Relaxed structures: P4/nmm HfSiS(001) on Fd-3m Ge(100)

5 cells of HfSiS(001) on 4 of Ge(100), with [2-10] along [011]; the film is strained by +1.8% and +1.8% in the plane and −1.0% along its normal. The learned potential PET-MAD placed the film on the substrate, for up to three pairs of terminations. DFT then relaxed up to 6 Å on each side of the interface, with the rest of the substrate held and the rest of the film rigid, and the same atoms of each slab alone.

The strained slab of P4/nmm HfSiS(001) alone (20 Hf, 20 S and 20 Si atoms), relaxed in r2SCAN+rVV10:
60
Lattice="8.0016 0 0 0 8.0016 0 0 0 28" pbc="T T F"
S 5.59 0.778 6.949
S 0.789 2.378 6.949
S 3.99 3.978 6.949
S 7.191 5.579 6.949
S 2.39 7.179 6.949
Hf 3.19 1.578 7.929
Hf 6.391 3.178 7.929
Hf 1.589 4.779 7.929
Hf 4.79 6.379 7.929
Hf 7.991 7.979 7.929
Si 1.589 0.777 10.038
Si 7.191 1.578 10.038
Si 4.79 2.378 10.038
Si 2.39 3.178 10.038
Si 7.991 3.978 10.038
Si 5.59 4.779 10.038
Si 3.19 5.578 10.038
Si 0.789 6.379 10.038
Si 6.39 7.179 10.038
Si 3.99 7.979 10.038
Hf 5.59 0.777 12.176
Hf 0.79 2.377 12.176
Hf 3.99 3.978 12.176
Hf 7.191 5.578 12.176
Hf 2.39 7.178 12.176
S 3.19 1.577 13.044
S 6.391 3.177 13.044
S 1.59 4.778 13.044
S 4.79 6.378 13.044
S 7.991 7.978 13.044
S 5.591 0.776 14.956
S 0.79 2.376 14.956
S 3.99 3.976 14.956
S 7.191 5.577 14.956
S 2.39 7.177 14.956
Hf 3.19 1.575 15.824
Hf 6.391 3.175 15.824
Hf 1.59 4.776 15.824
Hf 4.79 6.376 15.824
Hf 7.991 7.976 15.824
Si 1.588 0.777 17.939
Si 7.189 1.576 17.939
Si 4.788 2.378 17.939
Si 2.388 3.176 17.939
Si 7.989 3.978 17.939
Si 5.588 4.777 17.939
Si 3.188 5.578 17.939
Si 0.788 6.377 17.939
Si 6.389 7.179 17.939
Si 3.988 7.977 17.939
Hf 5.59 0.777 20.046
Hf 0.789 2.378 20.046
Hf 3.99 3.978 20.046
Hf 7.191 5.578 20.046
Hf 2.39 7.179 20.046
S 3.189 1.577 20.999
S 6.39 3.177 20.999
S 1.589 4.778 20.999
S 4.789 6.378 20.999
S 7.99 7.978 20.999
